Relaxed structures from a DFT study of Fe on W's site beside an adatom of H in free-standing monolayer 2H-WSe2

They can include metastable forms and reference structures, such as a clean host or a free molecule. Learned potentials proposed many of the starting structures, and made any amorphous part.

A slab (FeHSe72W35, charge -2, net moment 5 μB), relaxed in r2SCAN+rVV10:
109
Lattice="19.7951 0 0 -9.8975 17.143 0 0 0 19" pbc="T T F"
Se -0.014 2.003 7.218
Se 1.651 4.802 7.241
Se -8.17 16.129 7.218
Se -4.913 16.171 7.241
Se 3.295 1.902 7.251
Se 6.604 1.9 7.258
Se 9.903 1.901 7.273
Se 13.2 1.898 7.295
Se 16.489 1.884 7.312
Se -1.663 4.79 7.267
Se 4.948 4.768 7.257
Se 8.25 4.762 7.27
Se 11.55 4.759 7.282
Se 14.846 4.758 7.291
Se -3.302 7.625 7.278
Se -0.003 7.635 7.269
Se 3.299 7.634 7.264
Se 6.599 7.624 7.273
Se 9.897 7.622 7.282
Se 13.197 7.619 7.285
Se -4.944 10.47 7.278
Se -1.647 10.477 7.273
Se 1.65 10.483 7.273
Se 4.947 10.481 7.281
Se 8.244 10.481 7.296
Se 11.544 10.477 7.291
Se -6.58 13.307 7.267
Se -3.287 13.322 7.269
Se 0.007 13.329 7.273
Se 3.304 13.335 7.296
Se 6.591 13.337 7.296
Se 9.877 13.336 7.312
Se -1.636 16.182 7.265
Se 1.653 16.185 7.281
Se 4.949 16.181 7.295
Se 8.297 16.218 7.48
Fe 0.23 0.132 8.821
W -1.68 2.908 8.936
W 1.664 2.916 8.901
W 4.947 2.856 8.912
W 8.247 2.853 8.929
W 11.542 2.854 8.946
W -3.297 5.733 8.947
W 0.003 5.732 8.928
W 3.295 5.731 8.922
W 6.595 5.714 8.929
W 9.896 5.712 8.941
W 13.195 5.715 8.949
W -4.945 8.573 8.947
W -1.65 8.579 8.94
W 1.649 8.58 8.934
W 4.944 8.571 8.938
W 8.243 8.567 8.946
W 11.548 8.568 8.949
W -6.581 11.42 8.948
W -3.292 11.423 8.94
W 0.001 11.428 8.94
W 3.293 11.422 8.948
W 11.576 14.233 8.936
W -4.932 14.279 8.929
W -1.642 14.28 8.934
W 1.641 14.282 8.948
W -6.54 17.124 8.901
W -3.287 17.13 8.922
W -0.002 17.138 8.938
W 16.399 0.007 9.008
W 14.844 2.858 8.962
W 6.578 11.424 8.959
W 9.898 11.425 8.962
W 8.207 14.197 9.009
W 4.942 14.281 8.974
W 3.287 17.126 8.959
Se 0.008 1.93 10.552
Se 3.288 1.897 10.555
Se 6.589 1.901 10.583
Se 9.886 1.902 10.601
Se 13.184 1.904 10.617
Se 16.503 1.936 10.63
Se -1.642 4.786 10.609
Se 1.655 4.777 10.592
Se 4.941 4.754 10.583
Se 8.239 4.756 10.595
Se 11.542 4.761 10.608
Se 14.846 4.772 10.615
Se -3.295 7.628 10.612
Se 0.003 7.626 10.599
Se 3.295 7.618 10.597
Se 6.591 7.61 10.601
Se 9.894 7.614 10.608
Se 13.198 7.619 10.611
Se -4.938 10.474 10.612
Se -1.646 10.478 10.607
Se 1.643 10.472 10.608
Se 4.934 10.459 10.614
Se 8.242 10.464 10.617
Se 11.556 10.469 10.615
Se -6.573 13.327 10.609
Se -3.292 13.331 10.599
Se -0.006 13.328 10.608
Se 3.279 13.321 10.618
Se 9.928 13.322 10.631
Se -8.222 16.184 10.552
Se -4.933 16.187 10.593
Se -1.652 16.186 10.597
Se 1.628 16.185 10.614
Se 6.556 13.285 10.661
Se 4.886 16.177 10.661
Se 8.203 16.164 10.679
H 7.331 15.66 11.782

A slab (FeHSe72W35, charge -2, net moment 5 μB), relaxed in r2SCAN+rVV10:
109
Lattice="19.7951 0 0 -9.8975 17.143 0 0 0 19" pbc="T T F"
Se 9.893 1.902 7.744
Se 13.194 1.901 7.733
Se 16.502 1.901 7.735
Se 0.01 1.984 7.72
Se -1.65 4.795 7.721
Se 1.661 4.783 7.744
Se 11.546 4.763 7.741
Se 14.848 4.767 7.733
Se -3.298 7.632 7.737
Se 0.003 7.631 7.742
Se 3.302 7.624 7.748
Se 13.197 7.625 7.745
Se -1.65 10.482 7.744
Se 1.647 10.477 7.743
Se 4.946 10.472 7.747
Se -0.006 13.33 7.744
Se 3.29 13.324 7.741
Se 6.586 13.313 7.743
Se 8.185 16.143 7.72
Se 1.639 16.183 7.737
Se 4.92 16.174 7.72
Se 3.301 1.88 7.794
Se 6.593 1.898 7.768
Se 4.948 4.756 7.762
Se 8.245 4.76 7.752
Se 6.599 7.619 7.754
Se 9.899 7.623 7.752
Se -4.946 10.482 7.753
Se 8.253 10.48 7.761
Se 11.551 10.485 7.768
Se -6.591 13.34 7.775
Se -3.305 13.337 7.771
Se 9.919 13.344 7.791
Se -4.95 16.182 7.775
Se -1.653 16.186 7.753
Se -8.271 16.205 7.929
Fe 19.639 0.094 9.325
W -1.668 2.914 9.388
W 1.677 2.908 9.42
W 4.95 2.859 9.437
W 8.253 2.855 9.417
W 11.548 2.854 9.401
W 14.847 2.857 9.392
W -3.295 5.731 9.398
W -0.001 5.731 9.405
W 3.298 5.733 9.419
W 6.6 5.716 9.418
W 9.9 5.714 9.41
W 13.2 5.715 9.401
W -4.944 8.572 9.409
W -1.648 8.58 9.406
W 1.651 8.579 9.41
W 4.946 8.574 9.415
W 8.248 8.57 9.417
W 11.552 8.568 9.417
W -6.577 11.424 9.433
W -3.291 11.421 9.42
W 0.001 11.429 9.41
W 3.293 11.424 9.409
W 6.582 11.421 9.418
W 9.897 11.427 9.436
W 8.22 14.236 9.419
W -1.639 14.283 9.42
W 1.643 14.28 9.405
W 4.934 14.279 9.404
W -3.284 17.127 9.433
W 0.002 17.139 9.409
W 3.287 17.131 9.397
W 6.54 17.131 9.388
W 3.388 0.003 9.49
W 11.586 14.208 9.488
W -4.941 14.282 9.451
Se 16.501 1.902 11.043
Se 8.198 16.171 11.05
Se 3.298 1.933 11.108
Se 6.612 1.906 11.089
Se 9.908 1.903 11.072
Se 13.202 1.902 11.058
Se -0.008 1.961 11.051
Se -1.656 4.783 11.071
Se 1.647 4.793 11.087
Se 4.951 4.774 11.087
Se 8.253 4.762 11.077
Se 11.554 4.758 11.066
Se 14.852 4.759 11.058
Se -3.295 7.62 11.07
Se -0.001 7.628 11.071
Se 3.297 7.63 11.081
Se 6.597 7.62 11.079
Se 9.9 7.615 11.077
Se 13.204 7.612 11.072
Se -4.932 10.459 11.087
Se -1.641 10.473 11.079
Se 1.647 10.478 11.076
Se 4.938 10.474 11.081
Se 8.238 10.469 11.086
Se 11.553 10.465 11.089
Se -6.551 13.279 11.139
Se -3.276 13.32 11.091
Se 0.008 13.328 11.079
Se 3.291 13.33 11.07
Se 6.571 13.321 11.085
Se 9.872 13.321 11.108
Se -4.876 16.177 11.141
Se -1.625 16.185 11.086
Se 1.651 16.186 11.069
Se 4.927 16.185 11.07
H -9.356 16.835 11.147
Se -8.036 16.066 11.28

A slab (FeHSe72W35, charge -2, net moment 3 μB), relaxed in r2SCAN+rVV10:
109
Lattice="19.7951 0 0 -9.8975 17.143 0 0 0 19" pbc="T T F"
Se 3.316 1.914 7.222
Se 6.614 1.901 7.25
Se -0.007 1.97 7.231
Se 1.651 4.806 7.222
Se 4.954 4.776 7.25
Se -8.195 16.151 7.231
Se -4.909 16.168 7.222
Se 9.908 1.901 7.273
Se 13.202 1.894 7.3
Se 16.482 1.867 7.319
Se -1.659 4.783 7.253
Se 8.255 4.765 7.268
Se 11.553 4.759 7.284
Se 14.849 4.752 7.294
Se -3.303 7.62 7.28
Se -0.005 7.634 7.268
Se 3.299 7.635 7.262
Se 6.601 7.629 7.273
Se 9.899 7.625 7.284
Se 13.197 7.619 7.286
Se -4.949 10.471 7.28
Se -1.649 10.476 7.272
Se 1.649 10.484 7.275
Se 4.946 10.484 7.285
Se 8.242 10.485 7.3
Se 11.54 10.482 7.295
Se -6.585 13.315 7.253
Se -3.288 13.321 7.268
Se 0.007 13.329 7.275
Se 3.306 13.337 7.304
Se 6.592 13.346 7.312
Se 9.858 13.339 7.319
Se -1.635 16.182 7.263
Se 1.656 16.183 7.285
Se 4.957 16.178 7.311
Se 8.329 16.237 7.535
Fe 0.342 0.197 8.76
W 1.685 2.922 8.876
W 4.954 2.86 8.898
W 8.251 2.855 8.925
W 11.544 2.854 8.948
W 18.102 2.909 8.927
W -3.287 5.722 8.947
W 0.003 5.722 8.92
W 3.291 5.726 8.915
W 6.598 5.717 8.925
W 9.898 5.714 8.94
W 13.198 5.716 8.95
W -4.946 8.572 8.948
W -1.652 8.577 8.939
W 1.649 8.578 8.932
W 4.944 8.571 8.938
W 8.244 8.569 8.948
W 11.549 8.57 8.95
W -6.585 11.435 8.947
W -3.295 11.423 8.939
W -0.003 11.427 8.941
W 11.57 14.221 8.928
W -4.94 14.284 8.92
W -1.644 14.281 8.933
W -6.523 17.14 8.876
W -3.293 17.129 8.915
W -0.003 17.138 8.938
W 16.405 -0.001 9.032
W 14.845 2.853 8.968
W 3.29 11.421 8.953
W 6.576 11.425 8.966
W 9.894 11.428 8.968
W 8.204 14.207 9.032
W 1.639 14.281 8.953
W 4.939 14.28 8.989
W 3.286 17.124 8.966
Se 0.015 1.839 10.462
Se 3.299 1.904 10.541
Se -8.297 16.236 10.462
Se 6.59 1.902 10.574
Se 9.886 1.902 10.601
Se 13.183 1.904 10.622
Se 16.503 1.936 10.639
Se -1.63 4.775 10.611
Se 1.651 4.763 10.586
Se 4.943 4.755 10.574
Se 8.24 4.757 10.592
Se 11.544 4.761 10.608
Se 14.85 4.772 10.615
Se -3.294 7.623 10.61
Se 0.002 7.618 10.593
Se 3.293 7.611 10.593
Se 6.591 7.609 10.6
Se 9.896 7.615 10.608
Se 13.199 7.62 10.613
Se -4.942 10.478 10.61
Se -1.65 10.475 10.606
Se 1.639 10.468 10.609
Se 4.931 10.456 10.618
Se 8.241 10.464 10.622
Se 11.558 10.473 10.615
Se -6.577 13.343 10.611
Se -3.298 13.335 10.593
Se -0.012 13.327 10.609
Se 3.273 13.318 10.627
Se 9.928 13.322 10.64
Se -4.947 16.191 10.586
Se -1.659 16.188 10.594
Se 1.623 16.184 10.617
Se 6.553 13.279 10.674
Se 4.879 16.177 10.675
Se 8.196 16.16 10.751
H 7.247 15.611 11.778

A slab (FeHSe72W35, charge -2, net moment 1 μB), relaxed in r2SCAN+rVV10:
109
Lattice="19.7951 0 0 -9.8975 17.143 0 0 0 19" pbc="T T F"
Se -0.034 1.949 7.245
Se 3.297 1.899 7.218
Se 6.608 1.9 7.238
Se -1.666 4.786 7.239
Se 1.646 4.799 7.217
Se 4.944 4.771 7.244
Se -6.58 13.306 7.249
Se -8.155 16.122 7.171
Se -4.883 16.159 7.201
Se 9.903 1.901 7.267
Se 13.188 1.894 7.301
Se 16.45 1.876 7.313
Se 8.248 4.767 7.263
Se 11.545 4.762 7.277
Se 14.839 4.758 7.292
Se -3.304 7.622 7.271
Se -0.001 7.63 7.264
Se 3.301 7.635 7.261
Se 6.597 7.63 7.271
Se 9.893 7.628 7.28
Se 13.192 7.622 7.279
Se -4.944 10.469 7.268
Se -1.639 10.474 7.265
Se 1.661 10.486 7.272
Se 4.956 10.495 7.289
Se 8.24 10.491 7.305
Se 11.537 10.484 7.288
Se -3.275 13.314 7.253
Se 0.022 13.329 7.27
Se 3.328 13.348 7.315
Se 9.854 13.343 7.319
Se 6.621 13.375 7.336
Se -1.62 16.179 7.252
Se 1.669 16.185 7.284
Se 4.986 16.195 7.334
Se 8.464 16.341 7.687
Fe 0.554 0.211 8.719
W -6.531 17.08 8.849
W 1.63 2.907 8.864
W 4.945 2.851 8.886
W 8.241 2.853 8.917
W 11.532 2.859 8.945
W 18.038 2.921 8.926
W -3.285 5.726 8.939
W 0.001 5.713 8.913
W 3.288 5.72 8.91
W 6.589 5.714 8.92
W 9.892 5.716 8.935
W 13.187 5.722 8.943
W -4.947 8.575 8.938
W -1.651 8.576 8.93
W 1.651 8.578 8.929
W 4.945 8.574 8.937
W 8.241 8.569 8.948
W 11.546 8.573 8.944
W -6.58 11.427 8.937
W -3.289 11.42 8.928
W 0.006 11.426 8.935
W 11.567 14.222 8.919
W -4.923 14.282 8.903
W -1.636 14.277 8.922
W -3.282 17.129 8.9
W 0.003 17.137 8.932
W 14.825 2.86 8.969
W 3.298 11.425 8.955
W 6.584 11.437 8.974
W 9.899 11.43 8.969
W 1.647 14.285 8.953
W 4.959 14.296 9.006
W 3.289 17.127 8.972
W 16.405 0.051 9.068
W 8.238 14.225 9.065
Se -0.04 1.799 10.416
Se 3.275 1.878 10.509
Se -8.259 16.219 10.469
Se 6.578 1.897 10.562
Se 9.875 1.903 10.594
Se 13.164 1.911 10.624
Se 1.642 4.743 10.577
Se 4.932 4.741 10.565
Se -1.635 4.782 10.611
Se 8.233 4.755 10.585
Se 11.535 4.767 10.604
Se 14.839 4.788 10.609
Se -3.295 7.625 10.602
Se 0.002 7.613 10.583
Se 3.292 7.607 10.589
Se 6.587 7.605 10.598
Se 9.894 7.616 10.605
Se 13.197 7.625 10.605
Se -4.936 10.478 10.601
Se -1.645 10.474 10.597
Se 1.643 10.467 10.607
Se 4.936 10.459 10.62
Se 8.245 10.464 10.623
Se 11.564 10.472 10.611
Se -6.565 13.341 10.59
Se -3.291 13.331 10.581
Se -0.007 13.327 10.603
Se 3.281 13.323 10.629
Se -4.933 16.184 10.568
Se -1.654 16.185 10.583
Se 1.624 16.187 10.618
Se 16.467 1.973 10.664
Se 6.57 13.29 10.689
Se 9.95 13.317 10.651
Se 4.88 16.191 10.693
Se 8.211 16.191 10.782
H 7.294 15.648 11.829

A slab (FeHSe72W35, charge -2, net moment 5 μB), relaxed in HSE06:
109
Lattice="19.7233 0 0 -9.8616 17.0809 0 0 0 19" pbc="T T F"
Se -0.016 2.01 7.221
Se 1.646 4.791 7.25
Se -8.131 16.062 7.223
Se -4.89 16.111 7.25
Se 3.285 1.896 7.261
Se 6.582 1.894 7.267
Se 9.868 1.896 7.284
Se 13.151 1.892 7.307
Se 16.423 1.882 7.321
Se 8.221 4.746 7.281
Se 11.508 4.743 7.293
Se 14.791 4.744 7.303
Se -1.659 4.775 7.279
Se 4.931 4.753 7.267
Se -3.29 7.6 7.29
Se -0.003 7.609 7.28
Se 3.288 7.609 7.275
Se 6.576 7.597 7.284
Se 9.862 7.594 7.293
Se 13.15 7.592 7.297
Se -4.925 10.432 7.29
Se -1.64 10.44 7.285
Se 1.646 10.447 7.284
Se 4.93 10.444 7.291
Se 8.214 10.442 7.306
Se 11.504 10.437 7.303
Se -6.555 13.256 7.279
Se -3.274 13.273 7.28
Se 0.009 13.282 7.284
Se 3.295 13.289 7.307
Se 6.571 13.289 7.308
Se 9.842 13.28 7.321
Se -1.628 16.123 7.275
Se 1.649 16.128 7.292
Se 4.933 16.127 7.308
Se 8.262 16.157 7.476
Fe 0.235 0.137 8.819
W 4.932 2.847 8.917
W 8.218 2.844 8.936
W 1.659 2.913 8.905
W 18.04 2.898 8.943
W 0.004 5.713 8.935
W 3.285 5.712 8.928
W 6.572 5.694 8.936
W 9.86 5.692 8.948
W -1.644 8.549 8.948
W 4.928 8.542 8.945
W 1.644 8.551 8.942
W -3.279 11.382 8.948
W 0.002 11.388 8.947
W -4.912 14.227 8.935
W -1.634 14.229 8.942
W 11.529 14.172 8.943
W -6.51 17.06 8.905
W -3.272 17.069 8.928
W 0 17.077 8.944
W 16.342 0.015 9.015
W 11.499 2.846 8.954
W 14.787 2.851 8.97
W -3.286 5.715 8.956
W 13.146 5.696 8.957
W -4.927 8.543 8.956
W 8.214 8.535 8.954
W 11.507 8.536 8.957
W -6.555 11.378 8.956
W 3.282 11.382 8.955
W 6.555 11.382 8.966
W 9.863 11.379 8.97
W 8.186 14.144 9.015
W 1.637 14.232 8.955
W 4.927 14.231 8.98
W 3.274 17.066 8.966
Se 0.01 1.93 10.557
Se 3.276 1.891 10.553
Se 6.565 1.895 10.585
Se 9.85 1.896 10.605
Se 13.135 1.899 10.621
Se 16.439 1.935 10.635
Se 4.924 4.738 10.585
Se 8.209 4.739 10.598
Se 11.499 4.744 10.612
Se -1.636 4.77 10.612
Se 1.65 4.762 10.595
Se 14.791 4.758 10.619
Se -3.282 7.602 10.617
Se 0.004 7.599 10.603
Se 3.284 7.592 10.6
Se 6.567 7.582 10.605
Se 9.859 7.586 10.612
Se 13.151 7.592 10.616
Se -4.919 10.437 10.617
Se -1.639 10.441 10.611
Se 1.639 10.436 10.611
Se 4.917 10.422 10.618
Se 8.212 10.425 10.621
Se 11.516 10.43 10.619
Se -6.549 13.279 10.612
Se -3.279 13.284 10.603
Se -0.004 13.282 10.612
Se 3.27 13.275 10.621
Se 9.895 13.267 10.635
Se -8.186 16.124 10.556
Se -4.912 16.129 10.596
Se -1.645 16.129 10.6
Se 1.623 16.128 10.618
Se 6.537 13.238 10.662
Se 4.872 16.122 10.663
Se 8.171 16.104 10.68
H 7.304 15.601 11.779

A slab (FeHSe72W35, charge -2, net moment 3 μB), relaxed in HSE06:
109
Lattice="19.7233 0 0 -9.8616 17.0809 0 0 0 19" pbc="T T F"
Se 3.307 1.909 7.237
Se -0.009 1.981 7.237
Se 1.647 4.796 7.232
Se -8.15 16.082 7.237
Se -4.885 16.109 7.232
Se 6.593 1.894 7.262
Se 9.873 1.895 7.284
Se 13.151 1.89 7.31
Se 16.414 1.869 7.325
Se 8.226 4.749 7.279
Se 11.512 4.744 7.295
Se 14.794 4.74 7.306
Se -1.654 4.769 7.267
Se 4.937 4.761 7.262
Se -3.29 7.595 7.292
Se -0.004 7.608 7.28
Se 3.289 7.611 7.274
Se 6.578 7.602 7.284
Se 9.864 7.597 7.295
Se 13.151 7.592 7.298
Se -4.929 10.433 7.292
Se -1.641 10.439 7.285
Se 1.645 10.447 7.286
Se 4.928 10.446 7.295
Se 8.212 10.444 7.31
Se 11.502 10.441 7.306
Se -6.558 13.263 7.268
Se -3.274 13.273 7.28
Se 0.009 13.281 7.286
Se 3.295 13.289 7.313
Se 6.57 13.294 7.321
Se 9.826 13.28 7.325
Se -1.626 16.123 7.274
Se 1.65 16.125 7.295
Se 4.937 16.124 7.321
Se 8.276 16.165 7.513
Fe 0.334 0.192 8.76
W 3.375 0 8.885
W 8.223 2.845 8.933
W 1.688 2.922 8.884
W 4.94 2.852 8.906
W 18.025 2.898 8.934
W 0.006 5.704 8.929
W 3.281 5.71 8.923
W 6.576 5.698 8.933
W 9.863 5.694 8.948
W -1.645 8.548 8.948
W 1.644 8.549 8.941
W 4.927 8.541 8.945
W -3.281 11.382 8.948
W -0.001 11.387 8.949
W -4.918 14.233 8.929
W -1.636 14.23 8.941
W 11.523 14.161 8.934
W -3.276 17.067 8.923
W -0.001 17.077 8.945
W 16.344 0.012 9.031
W 11.501 2.846 8.956
W 14.786 2.847 8.974
W -3.276 5.706 8.956
W 13.149 5.697 8.958
W -4.927 8.542 8.957
W 8.215 8.536 8.956
W 11.509 8.538 8.958
W -6.558 11.39 8.956
W 3.28 11.381 8.96
W 6.553 11.381 8.972
W 9.86 11.381 8.974
W 8.183 14.147 9.031
W 1.635 14.23 8.96
W 4.923 14.229 8.992
W 3.272 17.064 8.972
Se 0.02 1.845 10.47
Se 3.291 1.9 10.544
Se -8.254 16.175 10.47
Se 6.568 1.896 10.578
Se 9.851 1.896 10.605
Se 13.133 1.898 10.625
Se 16.436 1.935 10.642
Se 4.926 4.74 10.578
Se 8.211 4.74 10.597
Se 11.501 4.745 10.613
Se -1.624 4.758 10.613
Se 1.648 4.751 10.592
Se 14.795 4.758 10.62
Se -3.281 7.597 10.616
Se 0.004 7.592 10.598
Se 3.283 7.587 10.599
Se 6.568 7.582 10.605
Se 9.861 7.587 10.613
Se 13.152 7.593 10.618
Se -4.922 10.441 10.616
Se -1.642 10.439 10.612
Se 1.635 10.432 10.613
Se 4.914 10.419 10.621
Se 8.211 10.424 10.625
Se 11.518 10.433 10.62
Se -6.553 13.295 10.613
Se -3.284 13.288 10.598
Se -0.009 13.28 10.614
Se 3.265 13.272 10.629
Se 9.894 13.266 10.642
Se -4.922 16.132 10.592
Se -1.649 16.13 10.599
Se 1.619 16.126 10.622
Se 6.533 13.233 10.672
Se 4.865 16.121 10.672
Se 8.166 16.101 10.731
H 7.235 15.564 11.768

A slab (FeHSe72W35, charge -2, net moment 5 μB), relaxed in HSE06:
109
Lattice="19.7233 0 0 -9.8616 17.0809 0 0 0 19" pbc="T T F"
Se 9.856 1.896 7.749
Se 13.143 1.894 7.737
Se 16.439 1.896 7.739
Se 0.01 1.984 7.72
Se 11.503 4.746 7.745
Se -1.645 4.78 7.725
Se 14.793 4.751 7.737
Se -3.288 7.606 7.742
Se 0.002 7.604 7.747
Se 13.148 7.598 7.749
Se -1.646 10.446 7.749
Se 1.64 10.44 7.749
Se -0.008 13.283 7.749
Se 3.277 13.277 7.747
Se 1.63 16.125 7.742
Se 4.899 16.116 7.725
Se 8.148 16.079 7.72
Se 3.293 1.878 7.797
Se 6.57 1.892 7.772
Se 4.929 4.742 7.767
Se 8.214 4.743 7.756
Se 1.656 4.766 7.75
Se 3.289 7.598 7.753
Se 6.573 7.592 7.759
Se 9.861 7.595 7.756
Se -4.93 10.445 7.757
Se 4.926 10.434 7.753
Se 8.22 10.441 7.767
Se 11.507 10.445 7.772
Se -6.573 13.292 7.782
Se -3.298 13.291 7.777
Se 6.562 13.264 7.75
Se 9.881 13.29 7.797
Se -4.936 16.127 7.782
Se -1.649 16.128 7.757
Se -8.235 16.142 7.918
Fe 19.569 0.089 9.319
W 8.223 2.846 9.418
W 11.504 2.845 9.402
W 14.79 2.848 9.391
W -1.666 2.907 9.387
W 1.679 2.896 9.422
W 4.935 2.852 9.438
W -3.285 5.712 9.398
W -0.003 5.711 9.406
W 3.286 5.714 9.421
W 6.576 5.696 9.419
W 9.862 5.693 9.411
W 13.15 5.695 9.402
W -4.928 8.542 9.41
W 1.643 8.549 9.412
W 4.926 8.543 9.418
W 8.216 8.537 9.419
W 11.508 8.536 9.418
W -1.644 8.55 9.407
W -6.555 11.381 9.434
W -3.282 11.382 9.421
W -0.002 11.388 9.412
W 3.28 11.383 9.412
W 6.556 11.378 9.421
W 9.86 11.381 9.438
W -1.636 14.232 9.421
W 1.635 14.229 9.407
W 4.914 14.228 9.406
W 8.193 14.179 9.422
W -3.272 17.067 9.434
W 0 17.078 9.41
W 3.272 17.07 9.398
W 6.511 17.07 9.388
W 3.371 0.013 9.49
W -4.928 14.232 9.453
W 11.536 14.155 9.49
Se 16.439 1.896 11.037
Se -0.011 1.955 11.049
Se 8.163 16.112 11.049
Se 3.29 1.933 11.108
Se 6.589 1.901 11.087
Se 9.871 1.897 11.07
Se 13.153 1.896 11.055
Se 8.223 4.746 11.075
Se 11.511 4.741 11.063
Se 14.796 4.742 11.055
Se -1.652 4.767 11.068
Se 1.64 4.775 11.083
Se 4.933 4.76 11.085
Se -3.285 7.594 11.067
Se -0.003 7.6 11.069
Se 3.283 7.603 11.08
Se 6.572 7.593 11.078
Se 9.863 7.587 11.075
Se 13.155 7.584 11.069
Se -4.916 10.421 11.084
Se -1.637 10.436 11.077
Se 1.639 10.441 11.075
Se 4.918 10.436 11.08
Se 8.206 10.429 11.085
Se 11.51 10.424 11.086
Se -6.532 13.229 11.136
Se -3.268 13.274 11.089
Se 0.005 13.281 11.077
Se 3.278 13.283 11.069
Se 6.547 13.273 11.083
Se 9.833 13.265 11.108
Se -4.862 16.123 11.136
Se -1.622 16.128 11.084
Se 1.643 16.129 11.067
Se 4.907 16.128 11.068
H -9.317 16.767 11.209
Se -8.001 16.006 11.28

A slab (FeHSe72W35, charge -2, net moment 1 μB), relaxed in HSE06:
109
Lattice="19.7233 0 0 -9.8616 17.0809 0 0 0 19" pbc="T T F"
Se 3.288 1.895 7.228
Se 6.587 1.895 7.247
Se -0.027 1.956 7.239
Se -1.661 4.773 7.247
Se 1.644 4.791 7.22
Se -8.114 16.065 7.183
Se -4.859 16.102 7.21
Se 9.868 1.897 7.274
Se 13.141 1.889 7.307
Se 16.388 1.872 7.316
Se 11.504 4.746 7.283
Se 14.786 4.745 7.295
Se 4.929 4.757 7.251
Se 8.219 4.75 7.269
Se -3.291 7.599 7.274
Se -0.001 7.607 7.267
Se 3.29 7.611 7.265
Se 6.574 7.603 7.275
Se 9.858 7.6 7.283
Se 13.146 7.596 7.282
Se -4.924 10.432 7.272
Se -1.632 10.44 7.27
Se 11.499 10.445 7.292
Se 1.654 10.45 7.277
Se 4.935 10.455 7.292
Se 8.209 10.451 7.308
Se -6.551 13.257 7.254
Se -3.262 13.269 7.261
Se 0.022 13.283 7.276
Se 3.314 13.3 7.319
Se 6.592 13.32 7.337
Se 9.819 13.289 7.319
Se -1.613 16.122 7.261
Se 1.66 16.128 7.29
Se 4.961 16.137 7.338
Se 8.4 16.264 7.666
Fe 0.52 0.202 8.719
W 4.93 2.844 8.891
W 8.214 2.845 8.921
W 1.637 2.911 8.867
W 11.491 2.851 8.948
W 17.978 2.908 8.922
W -3.277 5.713 8.939
W 0.004 5.699 8.913
W 3.278 5.705 8.912
W 6.568 5.696 8.923
W 9.857 5.697 8.937
W 13.14 5.704 8.944
W -4.927 8.545 8.939
W -1.645 8.547 8.931
W 1.645 8.549 8.93
W 4.928 8.543 8.938
W 8.212 8.537 8.947
W 11.505 8.542 8.944
W -6.552 11.385 8.937
W -3.276 11.38 8.93
W 0.007 11.387 8.937
W -4.903 14.232 8.908
W -1.628 14.227 8.927
W 11.524 14.158 8.918
W -6.488 17.032 8.859
W -3.266 17.068 8.907
W 0.004 17.078 8.936
W 14.772 2.856 8.969
W 3.285 11.383 8.956
W 6.556 11.392 8.973
W 9.863 11.386 8.967
W 1.64 14.235 8.955
W 4.938 14.242 9.005
W 3.274 17.066 8.974
W 16.339 0.054 9.065
W 8.206 14.159 9.06
Se -0.027 1.804 10.417
Se 3.265 1.878 10.512
Se -8.225 16.158 10.462
Se 6.558 1.893 10.564
Se 9.842 1.899 10.595
Se 13.119 1.906 10.621
Se 1.638 4.738 10.577
Se 4.917 4.73 10.565
Se 8.205 4.741 10.585
Se -1.63 4.766 10.601
Se 11.495 4.752 10.603
Se 14.787 4.775 10.606
Se -3.282 7.602 10.6
Se 0.002 7.589 10.581
Se 3.281 7.584 10.587
Se 6.565 7.58 10.596
Se 9.859 7.59 10.602
Se 13.15 7.599 10.602
Se -4.917 10.44 10.599
Se -1.638 10.438 10.595
Se 1.637 10.431 10.605
Se 4.917 10.421 10.618
Se 8.215 10.425 10.618
Se 11.524 10.434 10.606
Se -6.541 13.291 10.588
Se -3.277 13.284 10.582
Se -0.006 13.279 10.603
Se 3.269 13.275 10.626
Se 9.917 13.261 10.646
Se -4.908 16.125 10.573
Se -1.644 16.128 10.585
Se 1.618 16.129 10.619
Se 16.411 1.972 10.658
Se 6.542 13.238 10.685
Se 4.86 16.132 10.689
Se 8.18 16.127 10.756
H 7.277 15.595 11.817
